Relaxed surfaces of TlV3O9 (C2/c)

Miller indices refer to the conventional cell with roughly a = 14.5 Å, b = 7.2 Å, c = 10.4 Å, beta = 125.9°. A slab's termination, or an adsorbate's site, needn't be the most stable one. Unless it was free, the lattice is the bulk crystal's, which may come from another functional.

A (11-2) slab (54 O, 6 Tl and 18 V atoms), relaxed in r2SCAN with the first 31 atoms held:
78
Lattice="8.1566 0 0 3.8472 13.3543 0 0 0 27.2891" pbc="T T F"
O 3.511 8.251 11.421
O 8.701 10.247 11.511
O 5.496 1.311 11.637
Tl 9.022 12.456 11.574
O 2.528 3.306 11.727
O 7.854 7.658 12.139
V 6.307 2.622 12.231
O 7.004 12.744 12.407
O 7.856 2.192 12.635
O 8.577 5.169 13.144
V 3.487 8.272 13.073
V 8.594 6.792 13.48
Tl 1.385 3.254 13.645
O 5.463 3.254 13.645
O 3.308 9.931 13.645
O 9.887 12.251 13.622
O 4.52 12.513 13.634
O 10.253 7.348 13.656
O 4.886 7.611 13.667
V 6.18 13.069 13.809
O 2.349 1.338 14.145
V 11.286 11.589 14.216
O 3.07 4.315 14.654
O 7.769 7.117 14.882
V 4.619 3.885 15.058
O 6.919 12.203 15.15
O 8.398 3.201 15.562
O 5.43 5.196 15.652
Tl 5.751 7.405 15.715
O 6.073 9.615 15.778
O 11.262 11.61 15.868
O 9.65 9.031 6.954
O 6.941 13.301 7.329
O 6.382 3.834 8.24
O 3.369 7.618 8.268
V 10.305 8.857 8.37
O 10.708 12.969 8.446
O 3.082 10.276 8.862
V 6.651 13.312 8.9
O 5.155 12.379 9.211
V 11.586 11.982 9.334
O 2.603 1.629 9.44
O 1.205 4.025 9.541
O 3.971 4.246 9.481
V 5.713 4.545 9.488
O 6.08 6.227 9.464
Tl 4.886 7.977 9.644
O 8.984 8.401 9.559
O 8.012 12.563 9.614
V 2.544 3.313 10.037
O 6.405 9.266 10.347
V 7.992 8.906 10.874
O 11.059 12.123 10.948
O 6.353 3.87 11.028
O 4.587 2.639 16.332
O 3.682 7.727 16.368
V 6.739 10.97 16.408
O 8.322 10.657 16.983
V 8.342 3.587 17.163
O 8.309 5.332 17.297
Tl 9.893 11.905 17.585
O 5.721 11.443 17.733
O 6.621 7.528 17.765
V 5.283 2.182 17.872
O 6.931 2.801 17.922
O 1.583 3.102 17.92
V 3.116 7.791 17.934
O 9.535 7.94 17.874
O 5.235 0.496 17.976
V 8.108 6.854 18.199
O 3.514 6.378 18.712
O 3.854 9.233 18.677
V 4.534 10.84 18.983
O 4.438 2.871 19.101
O 11.35 11.94 19.074
Tl 2.68 4.371 19.55
O 8.117 6.487 19.754
O 5.245 10.872 20.386

A (111) slab (54 O, 6 Tl and 18 V atoms), relaxed in r2SCAN with the first 31 atoms held:
78
Lattice="8.1566 0 0 2.1926 12.5526 0 0 0 28.5345" pbc="T T F"
O 5.042 0.77 11.686
O 4.853 6.53 12.057
O 7.618 8.687 12.064
O 2.225 10.844 12.072
O 8.001 4.052 12.443
O 2.493 5.669 13.072
V 5.026 0.669 13.341
V 4.042 6.13 13.44
V 7.796 8.359 13.787
O 3.366 0.575 13.915
O 8.043 11.881 13.863
O 5.765 2.12 14.006
O 7.821 6.727 14.045
O 0.577 0.602 14.177
O 4.886 4.821 14.267
Tl 8.964 4.821 14.267
Tl 10.061 11.098 14.267
O 9.196 9.041 14.357
O 1.952 2.916 14.489
O 4.007 7.523 14.529
O 6.406 9.068 14.619
V 1.976 1.284 14.747
O 3.922 10.314 14.672
V 5.73 3.513 15.094
V 4.746 8.974 15.194
O 7.279 3.974 15.462
O 1.772 5.591 16.091
O 2.155 0.956 16.47
O 4.919 3.112 16.477
O 9.74 11.352 16.463
O 4.73 8.873 16.849
O 2.403 8.587 7.472
O 2.56 3.439 7.574
O 8.402 1.893 8.091
O 5.89 0.723 8.66
V 1.824 2.633 8.711
V 2.514 8.162 8.986
O 3.39 6.66 9.106
V 7.409 1.027 9.22
O 2.8 1.384 9.29
O 2.257 12.109 9.622
O 6.284 8.072 9.688
O 9.025 8.129 9.697
O 3.343 9.46 9.876
O 7.458 10.516 9.911
Tl 6.385 12.412 9.943
O 1.273 3.762 10.04
O 6.774 4.765 10.042
Tl 5.208 6.184 9.972
V 7.58 8.89 10.334
O 7.32 2.054 10.636
V 3.138 10.989 10.718
V 7.877 3.74 10.844
O 4.652 11.577 11.06
O 7.274 10.602 17.546
V 1.793 5.716 17.779
V 8.853 11.088 17.866
O 2.523 7.25 18.187
V 2.33 0.812 18.265
O 5.497 5.61 18.383
O 8.358 5.693 18.389
O 2.661 4.458 18.49
Tl 4.644 3.663 18.682
Tl 5.643 9.744 18.735
O 4.704 11.757 18.651
O 6.582 0.008 18.788
O 3.653 1.666 18.776
O 9.641 9.895 18.829
O 0.892 1.478 18.963
V 6.834 6.311 19.218
O 6.843 8.033 19.151
O 6.457 2.806 19.349
V 2.466 8.516 19.471
V 7.359 1.389 19.631
O 4.026 9.043 19.924
O 6.815 5.818 20.735
O 1.767 7.927 20.751
O 7.417 1.074 21.172

A (11-1) slab (36 O, 4 Tl and 12 V atoms), relaxed in r2SCAN with the first 21 atoms held:
52
Lattice="8.1566 0 0 0.5768 9.2792 0 0 0 26.0493" pbc="T T F"
O 4.309 1.238 11.315
O 1.52 0.998 11.422
V 8.017 0.422 11.514
O 2.528 5.799 11.5
O 8.577 8.098 11.937
O 5.496 3.973 12.31
V 6.307 5.412 12.257
O 7.192 1.338 12.622
O 7.856 5.207 12.81
Tl 5.175 1.968 13.24
Tl 1.385 6.608 13.24
O 5.463 6.608 13.24
O 3.07 8.008 13.67
O 3.157 2.598 13.857
V 4.619 7.803 14.223
O 5.43 9.242 14.17
O 2.349 5.117 14.543
V 2.332 3.514 14.966
O 8.398 7.416 14.979
O 0.673 2.939 15.057
O 6.04 2.699 15.164
Tl 0.504 4.792 6.878
O 7.671 0.222 7.186
O 0.462 2.621 7.995
O 5.788 2.01 8.061
O 6.386 4.876 8.063
O 5.636 7.45 8.088
V 7.509 1.437 8.239
Tl 4.995 0.164 8.32
O 2.98 0.711 9.038
O 3.909 5.472 9.037
V 5.587 5.942 8.954
O 1.155 5.38 9.228
O 7.371 0.633 9.911
V 2.505 5.014 10.039
O 2.667 3.246 10.258
V 2.892 1.546 10.496
O 6.264 6.019 10.576
O 4.578 7.257 15.889
V 7.436 2.347 15.959
O 7.583 0.683 16.272
O 3.262 3.385 16.462
V 8.348 8.123 16.488
O 1.542 7.821 17.246
O 6.959 7.451 17.43
O 7.135 3.219 17.495
V 5.264 7.039 17.501
V 4.409 3.669 17.83
O 4.952 5.317 17.922
O 5.947 2.647 18.005
O 4.554 8.016 18.502
O 3.633 3.267 19.125
